Relaxed structures from a DFT study of Pb on C's site in SiC (P63mc)

They can include metastable forms and reference structures, such as a clean host or a free molecule. Learned potentials proposed many of the starting structures, and made any amorphous part.

A periodic cell (C47PbSi48, charge +5, atomic moments summing to 0.6 μB), relaxed in r2SCAN:
96
Lattice="0 0 10.0772 9.2335 5.3309 0 0 10.6619 0" pbc="T T T"
Si 3.086 5.346 0.001
Si 1.548 7.978 0.003
Si 4.596 7.995 0.004
Si 6.145 10.677 0.002
Si 4.635 13.327 0.001
Si 7.685 13.309 0.004
C 1.592 2.695 1.808
C 7.652 8.019 1.819
C 0.001 10.612 1.821
Si 0.012 1.781 1.925
C 4.626 2.67 1.886
C -0.001 5.326 1.894
C 3.088 5.334 1.885
C 6.16 5.332 1.895
C 1.538 7.987 1.886
C 4.609 8.002 1.887
C 3.074 10.663 1.894
C 6.146 10.664 1.885
C 7.696 13.317 1.887
Si 4.619 4.443 2.503
Si 1.55 4.458 2.472
Si -0.001 7.104 2.505
Si 3.077 7.108 2.492
Si 6.134 7.108 2.477
Si 1.547 9.755 2.477
Si 4.612 9.774 2.506
Si 7.682 9.788 2.474
Si 3.098 12.439 2.473
Si 6.157 12.436 2.492
Si 7.685 15.085 2.478
Pb 9.188 7.112 4.313
C 4.623 4.445 4.405
C 1.534 4.451 4.392
C 3.073 7.111 4.389
C 6.14 7.101 4.399
C 1.551 9.766 4.396
C 4.606 9.776 4.408
C 7.697 9.784 4.395
C 3.087 12.428 4.393
C 6.157 12.433 4.389
C 9.231 12.427 4.407
C 7.683 15.092 4.4
Si 3.127 5.372 5.047
Si 4.543 8.02 5.047
Si 4.677 13.348 5.048
Si 7.682 13.254 5.049
Si 6.142 5.321 5.066
Si 1.545 7.926 5.052
Si 3.085 10.654 5.064
Si 6.095 10.706 5.051
Si 9.232 10.674 5.066
Si 2.007 2.932 5.259
Si 7.216 8.271 5.278
Si 0.002 10.134 5.267
C 3.081 5.337 6.919
C 6.15 5.328 6.927
C 1.538 7.986 6.924
C 4.607 7.997 6.921
C 3.081 10.657 6.927
C 6.147 10.664 6.922
C 9.231 10.664 6.927
C 4.624 13.327 6.92
C 7.689 13.317 6.922
C 1.546 2.668 6.979
C 7.671 8.005 7.001
C 9.232 15.967 6.997
Si 3.15 3.595 7.607
Si 1.541 6.211 7.573
Si 4.62 6.226 7.573
Si 7.661 6.197 7.579
Si 3.067 8.882 7.573
Si 6.085 8.923 7.619
Si 9.229 8.921 7.575
Si 1.57 11.526 7.575
Si 7.688 11.542 7.573
Si 4.611 11.556 7.573
Si 9.231 14.133 7.616
Si 6.164 14.215 7.574
C 0.001 3.556 9.445
C 7.692 6.216 9.448
C 1.543 11.548 9.446
C 3.114 3.574 9.453
C 1.543 6.21 9.454
C 4.621 6.226 9.455
C 0 8.84 9.461
C 3.069 8.884 9.454
C 6.117 8.905 9.462
C 7.69 11.541 9.455
C 4.612 11.558 9.454
C 6.165 14.215 9.455
Si 1.58 2.688 9.986
Si 7.655 8.017 9.99
Si -0.001 10.615 9.99
Si 6.149 5.327 10.075
Si 3.083 10.657 10.074
Si 9.232 10.667 10.074

A periodic cell (C91PbSi92), relaxed in r2SCAN:
184
Lattice="1.5389 7.9964 10.0772 10.7724 7.9964 0 -9.2335 10.6619 0" pbc="T T T"
Si -0.001 5.318 -0.001
Si 6.153 5.341 0.011
Si -4.618 7.997 0
Si -1.546 7.979 0.016
Si 1.542 7.979 0.017
Si -0.004 10.648 0.006
Si -3.081 10.656 0.004
Si 3.072 10.658 0.001
Si -4.619 13.33 0.006
Si -1.542 13.324 0.003
Si 1.545 13.325 0.002
Si 4.627 13.321 0.009
Si 3.084 15.991 0.003
C 1.595 2.695 1.778
C 9.174 10.691 1.776
C 1.538 18.588 1.776
C 0 5.319 1.894
C 3.092 5.333 1.881
C -4.626 7.996 1.886
C -1.547 7.985 1.898
C 1.543 7.985 1.898
C 4.624 7.999 1.885
C 7.702 7.996 1.889
C -6.165 10.665 1.893
C -3.084 10.654 1.89
C -0.005 10.652 1.89
C 3.07 10.656 1.885
C 6.145 10.662 1.874
C -4.608 13.328 1.889
C -1.536 13.319 1.886
C 1.539 13.318 1.886
C 4.617 13.317 1.89
C 7.682 13.329 1.879
C -3.07 15.999 1.894
C 0.002 15.977 1.878
C 3.077 15.982 1.886
Si 10.77 9.769 2.086
Si -1.557 4.443 2.504
Si 1.556 4.444 2.506
Si -3.091 7.109 2.52
Si -0.002 7.099 2.522
Si 3.09 7.11 2.519
Si 6.162 7.111 2.522
Si -4.627 9.772 2.52
Si -1.545 9.765 2.519
Si 1.533 9.766 2.518
Si 4.609 9.775 2.513
Si 7.683 9.78 2.502
Si -6.147 12.448 2.51
Si -3.07 12.432 2.517
Si 0.002 12.43 2.516
Si 3.076 12.431 2.517
Si 6.152 12.433 2.517
Si -4.606 15.105 2.518
Si -1.537 15.092 2.516
Si 1.539 15.092 2.516
Si 4.615 15.092 2.517
Si 0.005 17.749 2.505
Si 3.071 17.753 2.51
C 1.605 4.541 4.409
C -0.003 7.108 4.411
C 3.102 7.144 4.41
C -4.63 9.776 4.41
C -1.546 9.767 4.409
C 1.522 9.769 4.408
C 4.575 9.781 4.405
C 7.58 9.773 4.407
C -6.04 12.448 4.413
C -3.038 12.419 4.409
C 0.01 12.426 4.408
C 3.075 12.429 4.409
C 6.148 12.435 4.412
C 9.164 12.535 4.407
C -4.597 15.109 4.412
C -1.555 15.06 4.409
C 1.539 15.079 4.413
C 4.633 15.064 4.409
C 7.667 15.141 4.411
C -0.052 17.657 4.411
C 3.127 17.662 4.414
C -3.075 17.77 4.414
Pb 1.541 20.429 4.4
Si -0.004 5.333 5.03
Si -1.547 7.996 5.03
Si 1.539 7.996 5.028
Si 4.628 8.014 5.033
Si -3.084 10.65 5.03
Si -0.01 10.654 5.028
Si 3.052 10.657 5.03
Si 6.087 10.662 5.034
Si -4.539 13.328 5.038
Si -1.525 13.303 5.032
Si 1.541 13.31 5.034
Si 4.615 13.309 5.034
Si 7.65 13.387 5.039
Si -0.029 15.919 5.04
Si 3.106 15.921 5.041
Si -3.066 15.991 5.037
Si 6.138 16.004 5.037
Si -6.108 16.051 5.034
Si -1.54 18.652 5.038
Si 4.614 18.658 5.039
Si 8.889 10.857 5.181
Si -7.354 13.525 5.182
Si 1.536 18.26 5.186
C 1.539 7.987 6.912
C -3.089 10.653 6.913
C -0.01 10.656 6.913
C 3.071 10.659 6.915
C 6.146 10.662 6.926
C -4.597 13.33 6.932
C -1.535 13.321 6.917
C 1.539 13.319 6.921
C 4.615 13.324 6.919
C 7.679 13.337 6.933
C 10.767 13.319 6.913
C -6.133 15.997 6.924
C -3.069 15.993 6.927
C -0.001 15.969 6.937
C 3.078 15.97 6.937
C 6.145 15.996 6.926
C 9.226 15.986 6.915
C -4.607 18.662 6.919
C -1.535 18.655 6.927
C 4.61 18.657 6.926
C 1.537 18.586 7.03
C -0.058 21.354 7.025
C 3.137 21.355 7.025
Si -0.006 8.876 7.533
Si 3.081 8.879 7.535
Si -1.556 11.548 7.531
Si 1.532 11.545 7.538
Si 4.616 11.552 7.539
Si -7.689 16.863 7.531
Si 7.655 11.573 7.617
Si -3.064 14.215 7.56
Si -0.001 14.197 7.562
Si 3.079 14.199 7.563
Si 6.146 14.223 7.56
Si 9.228 14.214 7.554
Si 1.538 16.828 7.623
Si -4.605 16.89 7.558
Si -1.533 16.874 7.562
Si 4.609 16.877 7.562
Si 7.689 16.877 7.551
Si -3.077 19.55 7.559
Si -0.009 19.538 7.575
Si 3.083 19.539 7.575
Si 6.154 19.546 7.554
Si 1.538 22.217 7.569
Si 4.661 22.231 7.615
C 3.081 8.88 9.422
C 1.535 11.548 9.424
C -1.571 11.561 9.407
C 4.639 11.563 9.414
C 7.694 16.879 9.447
C 10.768 16.874 9.42
C 6.147 19.544 9.448
C 3.081 24.84 9.408
C -3.076 14.219 9.451
C -0.001 14.202 9.457
C 3.079 14.203 9.457
C 6.156 14.223 9.452
C 9.235 14.212 9.45
C 1.537 16.847 9.497
C -4.614 16.886 9.453
C -1.536 16.876 9.456
C 4.611 16.877 9.456
C -3.076 19.549 9.455
C -0.004 19.54 9.465
C 3.074 19.541 9.463
C -1.554 22.226 9.49
C 1.539 22.203 9.458
C 4.642 22.216 9.487
Si 1.539 7.951 9.999
Si -0.039 10.676 9.999
Si 3.109 10.678 10.003
Si -1.547 13.324 10.069
Si 4.625 13.326 10.071
Si 6.156 15.995 10.075
Si 9.236 15.991 10.069
Si -4.62 18.662 10.073
Si 7.685 18.658 10.063
Si 1.541 23.978 10.068

A periodic cell (C91PbSi92, charge +2), relaxed in r2SCAN:
184
Lattice="1.5389 7.9964 10.0772 10.7724 7.9964 0 -9.2335 10.6619 0" pbc="T T T"
Si 6.156 5.341 0.009
Si -4.617 7.995 0.003
Si -1.548 7.98 0.018
Si 1.546 7.981 0.016
Si -3.087 10.653 0.013
Si -0.004 10.652 0.018
Si 3.075 10.658 0.004
Si -4.617 13.329 0.003
Si -1.538 13.323 0.013
Si 1.548 13.327 0.01
Si 4.63 13.323 0.015
Si 3.085 15.996 0.006
C 1.601 2.696 1.766
C 9.17 10.683 1.764
C 1.529 18.593 1.769
C 0.004 5.315 1.891
C 3.095 5.333 1.876
C -4.621 7.993 1.89
C -1.543 7.983 1.898
C 1.542 7.985 1.897
C 4.62 7.998 1.881
C 7.695 7.995 1.887
C -6.164 10.667 1.894
C -3.085 10.654 1.894
C -0.005 10.655 1.896
C 3.069 10.658 1.887
C 6.144 10.662 1.875
C -4.604 13.329 1.885
C -1.534 13.32 1.89
C 1.54 13.324 1.892
C 4.619 13.323 1.898
C 7.691 13.319 1.885
C -3.071 15.997 1.891
C -0.001 15.982 1.88
C 3.073 15.996 1.896
Si 10.772 9.775 2.02
Si -1.544 4.424 2.477
Si 1.564 4.445 2.492
Si -3.083 7.1 2.513
Si 0 7.096 2.519
Si 3.088 7.109 2.515
Si 6.152 7.107 2.517
Si -4.624 9.769 2.519
Si -1.544 9.763 2.52
Si 1.532 9.765 2.519
Si 4.605 9.772 2.508
Si 7.676 9.775 2.483
Si -3.068 12.431 2.517
Si 0.003 12.432 2.521
Si 3.076 12.433 2.518
Si 6.151 12.433 2.512
Si -6.138 12.45 2.499
Si -4.605 15.105 2.515
Si -1.541 15.094 2.513
Si 1.536 15.098 2.514
Si 4.614 15.103 2.512
Si -0.006 17.753 2.488
Si 3.062 17.775 2.486
Pb 1.58 20.453 4.349
C 1.61 4.523 4.406
C -0.006 7.088 4.41
C 3.092 7.136 4.406
C -4.629 9.765 4.411
C -1.548 9.759 4.41
C 1.52 9.765 4.408
C 4.572 9.775 4.402
C 7.579 9.753 4.4
C -6.035 12.447 4.411
C -3.036 12.418 4.409
C 0.011 12.43 4.411
C 3.076 12.435 4.41
C 6.144 12.437 4.41
C 9.246 12.391 4.4
C -4.597 15.105 4.41
C -1.56 15.068 4.408
C 1.53 15.097 4.413
C 4.612 15.111 4.408
C 7.691 15.095 4.408
C -0.073 17.683 4.407
C -3.094 17.761 4.411
C 3.047 17.805 4.41
Si 0.023 5.322 5.042
Si -1.54 7.987 5.033
Si 1.536 7.992 5.029
Si 4.613 8.007 5.034
Si -3.08 10.648 5.034
Si -0.011 10.653 5.029
Si 3.047 10.659 5.03
Si 6.059 10.665 5.037
Si -4.528 13.331 5.042
Si -1.524 13.302 5.035
Si 1.541 13.313 5.036
Si 4.601 13.329 5.035
Si 7.656 13.342 5.048
Si -0.043 15.909 5.047
Si -6.101 16.049 5.035
Si -3.075 15.987 5.041
Si 6.149 15.992 5.042
Si 3.072 15.951 5.053
Si -1.584 18.633 5.051
Si 4.63 18.675 5.054
Si 8.809 10.791 5.242
Si -7.316 13.533 5.216
Si 1.443 18.218 5.256
C 1.537 7.985 6.912
C -3.088 10.653 6.915
C -0.009 10.658 6.912
C 3.073 10.661 6.913
C 6.15 10.66 6.922
C -4.596 13.33 6.935
C -1.534 13.325 6.918
C 1.541 13.328 6.92
C 4.618 13.332 6.915
C 7.692 13.321 6.93
C 10.771 13.313 6.916
C -6.132 15.996 6.925
C -3.073 15.991 6.93
C -0.002 15.978 6.938
C 3.073 15.99 6.935
C 6.151 15.992 6.924
C 9.226 15.981 6.915
C -4.612 18.66 6.918
C -1.545 18.652 6.932
C 4.612 18.659 6.93
C 1.526 18.614 7.031
C -0.04 21.329 7.02
C 3.145 21.355 7.038
Si -0.007 8.876 7.527
Si 3.077 8.88 7.531
Si -1.555 11.55 7.529
Si 1.532 11.549 7.532
Si 4.614 11.557 7.535
Si -7.684 16.865 7.533
Si 7.648 11.572 7.627
Si -3.063 14.215 7.565
Si -0.001 14.196 7.564
Si 3.08 14.203 7.56
Si 6.151 14.222 7.558
Si 9.235 14.213 7.556
Si 1.534 16.821 7.637
Si -4.606 16.889 7.563
Si -1.543 16.87 7.57
Si 4.618 16.879 7.565
Si 7.693 16.878 7.552
Si -3.088 19.546 7.564
Si -0.032 19.526 7.608
Si 3.099 19.546 7.592
Si 6.161 19.548 7.561
Si 1.554 22.222 7.583
Si 4.673 22.237 7.63
C 3.08 8.881 9.42
C 1.537 11.55 9.419
C -1.57 11.562 9.406
C 4.646 11.566 9.407
C 6.162 14.221 9.447
C 9.237 14.211 9.448
C 7.695 16.88 9.446
C 10.765 16.873 9.413
C 3.081 24.84 9.411
C -3.074 14.218 9.457
C 0.001 14.205 9.456
C 3.082 14.208 9.452
C -4.613 16.885 9.457
C -1.538 16.876 9.459
C 1.537 16.857 9.498
C 4.613 16.878 9.455
C -3.078 19.549 9.456
C -0.008 19.538 9.478
C 3.073 19.542 9.47
C 6.147 19.546 9.453
C -1.545 22.22 9.488
C 1.54 22.202 9.462
C 4.644 22.22 9.498
Si 1.535 7.953 9.98
Si -0.04 10.676 9.977
Si 3.117 10.683 9.986
Si -1.543 13.324 10.067
Si 1.542 13.317 10.069
Si 4.629 13.329 10.065
Si 6.158 15.995 10.072
Si 9.234 15.991 10.062
Si -4.621 18.661 10.071
Si 7.685 18.659 10.06
Si 1.54 23.979 10.068

A periodic cell (C91PbSi92, charge +4, atomic moments summing to 1.2 μB), relaxed in r2SCAN:
184
Lattice="1.5389 7.9964 10.0772 10.7724 7.9964 0 -9.2335 10.6619 0" pbc="T T T"
Si 6.154 5.344 0.01
Si -4.618 7.995 0.001
Si -1.55 7.985 0.015
Si 1.547 7.986 0.015
Si -3.084 10.654 0.01
Si -0.003 10.656 0.016
Si 3.076 10.657 0.006
Si -4.616 13.325 0.004
Si -1.538 13.322 0.012
Si 1.542 13.323 0.012
Si 4.627 13.32 0.012
Si 3.085 15.992 0.004
C 1.585 2.69 1.807
C 9.184 10.683 1.804
C 1.533 18.607 1.808
C 0.001 5.323 1.892
C 3.089 5.334 1.879
C -4.621 7.995 1.888
C -1.543 7.989 1.895
C 1.539 7.99 1.895
C 4.618 7.997 1.884
C 7.694 7.995 1.89
Si 10.771 9.775 1.948
C -6.16 10.664 1.894
C -3.082 10.657 1.891
C -0.004 10.657 1.893
C 3.07 10.659 1.888
C 6.145 10.664 1.878
C -4.609 13.329 1.887
C -1.536 13.322 1.889
C 1.538 13.323 1.891
C 4.615 13.323 1.894
C 7.687 13.325 1.883
C -3.074 15.996 1.891
C -0.001 15.982 1.882
C 3.074 15.99 1.891
Si -1.549 4.452 2.477
Si 1.556 4.462 2.487
Si -3.083 7.109 2.51
Si -0.002 7.109 2.518
Si 3.083 7.114 2.511
Si 6.148 7.106 2.516
Si -4.615 9.768 2.517
Si -1.542 9.768 2.52
Si 1.533 9.77 2.518
Si 4.603 9.771 2.506
Si 7.667 9.771 2.481
Si -6.13 12.44 2.492
Si -3.068 12.431 2.513
Si 0.001 12.431 2.52
Si 3.075 12.433 2.518
Si 6.148 12.438 2.509
Si -4.608 15.107 2.512
Si -1.543 15.094 2.511
Si 1.537 15.093 2.513
Si 4.619 15.1 2.509
Si -0.016 17.747 2.486
Si 3.081 17.758 2.485
C 1.579 4.502 4.402
C -0.004 7.1 4.41
C 3.084 7.132 4.405
C -4.623 9.77 4.41
C -1.544 9.766 4.41
C 1.525 9.769 4.409
C 4.582 9.769 4.402
C 7.623 9.759 4.397
C -6.081 12.437 4.407
C -3.05 12.422 4.406
C 0.004 12.432 4.411
C 3.075 12.435 4.411
C 6.147 12.439 4.41
C 9.236 12.432 4.397
C -4.606 15.106 4.411
C -1.561 15.078 4.406
C 1.533 15.094 4.413
C 4.624 15.101 4.406
C 7.691 15.112 4.405
C -0.05 17.711 4.403
C -3.088 17.766 4.411
C 3.075 17.773 4.405
Pb 1.548 20.435 4.367
Si -1.539 7.999 5.035
Si 1.534 8.001 5.031
Si 4.615 8.003 5.037
Si -3.075 10.649 5.037
Si -0.008 10.656 5.031
Si 3.051 10.661 5.032
Si 6.057 10.673 5.042
Si -4.527 13.338 5.047
Si -1.526 13.306 5.038
Si 1.537 13.307 5.038
Si 4.599 13.323 5.039
Si -3.075 15.992 5.044
Si 6.151 15.997 5.044
Si -6.097 16.056 5.041
Si 0.01 5.35 5.053
Si 7.636 13.375 5.051
Si -0.037 15.9 5.051
Si 3.087 15.918 5.055
Si -1.579 18.635 5.06
Si 4.641 18.654 5.063
Si 8.757 10.888 5.249
Si -7.261 13.575 5.23
Si 1.495 18.132 5.256
C 1.537 7.989 6.916
C -3.085 10.656 6.918
C -0.008 10.659 6.917
C 3.074 10.662 6.917
C 6.15 10.661 6.924
C -4.605 13.328 6.932
C -1.538 13.325 6.92
C 1.539 13.327 6.923
C 4.617 13.331 6.92
C 7.69 13.327 6.93
C 10.77 13.322 6.922
C -6.142 15.994 6.926
C -3.076 15.991 6.928
C -0.004 15.981 6.935
C 3.076 15.986 6.934
C 6.153 15.994 6.925
C 9.227 15.987 6.918
C -4.615 18.66 6.92
C -1.547 18.652 6.932
C 4.617 18.656 6.931
C 1.532 18.628 7.002
C -0.025 21.328 6.994
C 3.115 21.341 7.004
Si -0.008 8.881 7.529
Si 3.076 8.883 7.533
Si -1.552 11.55 7.534
Si 1.532 11.55 7.534
Si 4.608 11.558 7.541
Si -7.689 16.877 7.54
Si 7.636 11.582 7.628
Si -3.064 14.217 7.566
Si -0.003 14.195 7.566
Si 3.078 14.199 7.565
Si 6.146 14.227 7.564
Si 9.232 14.224 7.561
Si 1.535 16.81 7.635
Si -4.606 16.89 7.564
Si -1.547 16.869 7.572
Si 4.622 16.875 7.569
Si 7.693 16.881 7.556
Si -3.091 19.544 7.567
Si -0.036 19.523 7.598
Si 3.106 19.533 7.592
Si 6.165 19.544 7.565
Si 1.545 22.237 7.586
Si 4.676 22.24 7.626
C 3.079 8.882 9.43
C -1.569 11.562 9.422
C 1.536 11.552 9.43
C 4.641 11.565 9.423
C 7.693 16.881 9.449
C 10.766 16.876 9.425
C 3.078 24.845 9.425
C -3.08 14.217 9.455
C -0.002 14.209 9.457
C 3.079 14.211 9.455
C 6.16 14.22 9.45
C 9.235 14.213 9.451
C -4.617 16.884 9.456
C -1.54 16.878 9.458
C 1.537 16.865 9.491
C 4.613 16.879 9.455
C -3.079 19.549 9.456
C -0.005 19.541 9.466
C 3.074 19.543 9.464
C 6.147 19.546 9.452
C -1.542 22.218 9.485
C 1.538 22.204 9.458
C 4.631 22.213 9.488
Si 1.535 7.957 9.974
Si -0.038 10.678 9.971
Si 3.111 10.682 9.977
Si -1.547 13.33 10.067
Si 1.539 13.328 10.068
Si 4.626 13.335 10.068
Si 6.156 15.995 10.074
Si 9.227 15.991 10.063
Si -4.615 18.657 10.069
Si 7.681 18.657 10.063
Si 1.534 23.979 10.071

A periodic cell (C91PbSi92, charge -1, atomic moments summing to 0.2 μB), relaxed in r2SCAN:
184
Lattice="1.5389 7.9964 10.0772 10.7724 7.9964 0 -9.2335 10.6619 0" pbc="T T T"
Si 6.148 5.344 0.009
Si -4.624 8 0
Si -1.551 7.982 0.014
Si 1.535 7.983 0.014
Si -3.087 10.66 0.004
Si -0.009 10.651 0.003
Si 3.067 10.66 0.001
Si -4.624 13.333 0.004
Si -1.548 13.328 0.001
Si 1.54 13.328 0
Si 4.621 13.325 0.007
Si 3.079 15.993 0.002
C 1.591 2.698 1.779
C 9.175 10.691 1.78
C 1.536 18.59 1.775
C -0.003 5.321 1.892
C 3.09 5.333 1.881
C -4.628 7.996 1.886
C -1.548 7.985 1.896
C 1.542 7.986 1.896
C 4.622 7.999 1.883
C 7.7 7.997 1.884
C -6.167 10.667 1.89
C -3.086 10.654 1.89
C -0.008 10.653 1.889
C 3.07 10.655 1.887
C 6.144 10.662 1.873
C -4.61 13.328 1.886
C -1.538 13.32 1.884
C 1.538 13.318 1.884
C 4.616 13.317 1.888
C 7.681 13.329 1.879
C -3.071 15.998 1.892
C 0 15.977 1.877
C 3.076 15.982 1.884
Si 10.771 9.769 2.102
Si -1.556 4.442 2.505
Si 1.553 4.443 2.506
Si -3.092 7.109 2.519
Si -0.003 7.1 2.521
Si 3.089 7.109 2.518
Si 6.162 7.11 2.521
Si -4.629 9.772 2.521
Si -1.546 9.764 2.519
Si 1.532 9.766 2.517
Si 4.609 9.774 2.514
Si 7.683 9.778 2.502
Si -6.148 12.449 2.51
Si -3.071 12.432 2.516
Si 0.001 12.431 2.515
Si 3.075 12.431 2.516
Si 6.151 12.432 2.517
Si -4.607 15.105 2.519
Si -1.537 15.092 2.517
Si 1.539 15.093 2.515
Si 4.614 15.092 2.517
Si 0.004 17.75 2.504
Si 3.071 17.753 2.51
C 1.605 4.537 4.406
C 0.001 7.106 4.411
C 3.105 7.138 4.408
C -4.624 9.771 4.41
C -1.542 9.763 4.408
C 1.526 9.766 4.407
C 4.582 9.777 4.405
C 7.586 9.768 4.405
C -6.035 12.441 4.409
C -3.035 12.416 4.407
C 0.014 12.423 4.406
C 3.079 12.425 4.408
C 6.151 12.431 4.409
C 9.172 12.529 4.405
C -4.592 15.105 4.411
C -1.548 15.057 4.409
C 1.544 15.074 4.409
C 4.636 15.06 4.408
C 7.672 15.134 4.41
C -0.054 17.656 4.403
C 3.138 17.659 4.407
C -3.071 17.765 4.413
Pb 1.547 20.406 4.418
Si 0 5.33 5.03
Si -1.545 7.993 5.03
Si 1.543 7.993 5.028
Si 4.631 8.009 5.032
Si -3.081 10.647 5.031
Si -0.007 10.652 5.028
Si 3.057 10.654 5.03
Si 6.095 10.66 5.035
Si -4.539 13.325 5.039
Si -1.522 13.3 5.032
Si 1.544 13.307 5.032
Si 4.618 13.306 5.032
Si 7.655 13.378 5.038
Si -0.021 15.922 5.042
Si 3.106 15.924 5.042
Si -6.107 16.043 5.034
Si -3.062 15.988 5.038
Si 6.142 16 5.036
Si -1.536 18.647 5.037
Si 4.618 18.654 5.038
Si 8.899 10.85 5.179
Si -7.343 13.525 5.186
Si 1.54 18.23 5.198
C 1.539 7.988 6.912
C -3.092 10.652 6.914
C -0.012 10.655 6.913
C 3.069 10.66 6.915
C 6.145 10.662 6.924
C -4.596 13.329 6.932
C -1.535 13.32 6.916
C 1.538 13.321 6.92
C 4.614 13.323 6.917
C 7.677 13.339 6.932
C 10.766 13.319 6.913
C -6.134 16.001 6.924
C -3.071 15.992 6.926
C -0.005 15.968 6.937
C 3.079 15.969 6.936
C 6.143 15.996 6.924
C 9.225 15.985 6.915
C -4.605 18.662 6.918
C -1.533 18.655 6.926
C 4.605 18.66 6.925
C 1.535 18.59 7.038
C -0.057 21.355 7.024
C 3.136 21.357 7.028
Si -0.009 8.876 7.532
Si 3.082 8.88 7.534
Si -1.56 11.548 7.53
Si 1.529 11.547 7.534
Si 4.614 11.551 7.537
Si -7.691 16.865 7.53
Si 7.686 16.877 7.548
Si 7.655 11.573 7.609
Si -3.066 14.215 7.559
Si -0.004 14.2 7.562
Si 3.078 14.202 7.562
Si 6.142 14.226 7.559
Si 9.226 14.213 7.552
Si 1.536 16.828 7.612
Si -4.605 16.89 7.556
Si -1.535 16.874 7.56
Si 4.605 16.878 7.559
Si -0.007 19.542 7.577
Si 3.076 19.544 7.577
Si 6.15 19.548 7.552
Si -3.075 19.551 7.558
Si 1.538 22.214 7.569
Si 4.661 22.233 7.609
C 3.074 8.885 9.42
C -1.574 11.563 9.408
C 1.528 11.553 9.421
C 4.632 11.567 9.413
C 9.229 14.216 9.448
C 7.687 16.883 9.443
C 10.762 16.878 9.418
C 6.141 19.547 9.447
C 3.075 24.845 9.407
C -3.082 14.222 9.451
C -0.008 14.206 9.455
C 3.072 14.207 9.456
C 6.148 14.226 9.451
C -4.62 16.89 9.452
C -1.544 16.88 9.456
C 1.53 16.851 9.492
C 4.604 16.881 9.454
C -0.012 19.544 9.466
C 3.07 19.544 9.466
C -3.083 19.552 9.453
C -1.56 22.23 9.485
C 1.533 22.209 9.457
C 4.636 22.221 9.483
Si 1.533 7.956 9.999
Si -0.042 10.679 10.002
Si 3.102 10.682 10.003
Si -1.552 13.328 10.069
Si 1.532 13.32 10.074
Si 4.618 13.33 10.071
Si 6.15 15.998 10.074
Si 9.23 15.994 10.066
Si -4.626 18.667 10.071
Si 7.68 18.66 10.062
Si 1.536 23.981 10.067
